Relaxed structures: P42/mnm MoO2(100) on P63/mmc Hf(0001)

2 cells of MoO2(100) on 3 of Hf(0001), with [01-1] along [1-100]; the film is strained by +1.9% and −2.8% in the plane and +0.6% along its normal. The learned potential PET-MAD placed the film on the substrate, for up to three pairs of terminations. DFT then relaxed up to 6 Å on each side of the interface, with the rest of the substrate held and the rest of the film rigid, and the same atoms of each slab alone.

The interface (15 Hf, 10 Mo and 20 O atoms), relaxed in r2SCAN+rVV10:
45
Lattice="0 5.5126 0 -4.7741 -2.7563 0 0 0 38.4" pbc="T T F"
Hf -3.186 -1.838 7.361
Hf -1.595 0.919 7.361
Hf -0.003 3.675 7.361
Hf -3.183 1.836 9.782
Hf -0.001 1.836 9.782
Hf -1.592 4.593 9.782
Hf -3.183 -1.837 12.345
Hf -1.591 0.919 12.345
Hf 0 3.675 12.345
Hf -0.026 1.794 14.83
Hf -1.591 -0.892 14.883
Hf -3.135 1.822 14.87
Hf -3.232 -1.844 17.302
Hf -4.758 0.889 17.257
Hf -1.521 0.89 17.503
O -1.751 2.865 18.495
O -0.002 5.252 18.66
Mo -3.074 1.769 19.853
Mo -0.381 3.29 19.957
O -1.212 1.648 20.784
O -3.525 0.304 21.007
O -1.147 4.438 21.215
O -3.566 3.168 21.283
Mo -0.586 0.471 22.328
Mo -2.723 -0.845 22.389
O -4.551 -0.703 23.349
O -2.19 0.757 23.457
O -4.592 2.094 23.752
O -2.153 3.481 23.788
Mo -2.849 1.891 24.833
Mo -0.462 3.269 24.833
O -3.529 0.3 25.911
O -1.142 1.678 25.911
O -3.522 3.049 26.277
O -1.135 4.427 26.277
Mo -2.859 -0.85 27.275
Mo -0.472 0.528 27.275
O -4.577 -0.637 28.412
O -2.19 0.741 28.412
O -4.613 2.178 28.858
O -2.226 3.556 28.858
Mo -2.845 1.877 29.723
Mo -0.458 3.255 29.723
O -3.946 1.021 31.034
O -1.559 2.399 31.034

The strained slab of P42/mnm MoO2(100) alone (10 Mo and 20 O atoms), relaxed in r2SCAN+rVV10:
30
Lattice="0 5.5126 0 -4.7741 -2.7563 0 0 0 25.6" pbc="T T F"
O -4.16 1.435 6.695
O -1.818 2.794 6.697
Mo -2.831 1.839 8.024
Mo -0.392 3.126 7.957
O -3.324 0.034 8.66
O -1.02 1.363 8.654
O -1 4.183 9.32
O -3.476 2.955 9.382
Mo -2.674 -0.89 10.378
Mo -0.546 0.339 10.38
O -4.527 -0.737 11.287
O -2.196 0.733 11.389
O -4.58 2.051 11.809
O -2.143 3.458 11.81
Mo -2.821 1.822 12.842
Mo -0.434 3.2 12.842
O -3.501 0.231 13.92
O -1.114 1.609 13.92
O -3.494 2.98 14.286
O -1.107 4.358 14.286
Mo -2.832 -0.919 15.285
Mo -0.445 0.459 15.285
O -4.549 -0.706 16.422
O -2.162 0.672 16.422
O -4.585 2.109 16.868
O -2.199 3.487 16.868
Mo -2.817 1.808 17.733
Mo -0.43 3.186 17.733
O -3.918 0.952 19.044
O -1.531 2.33 19.044
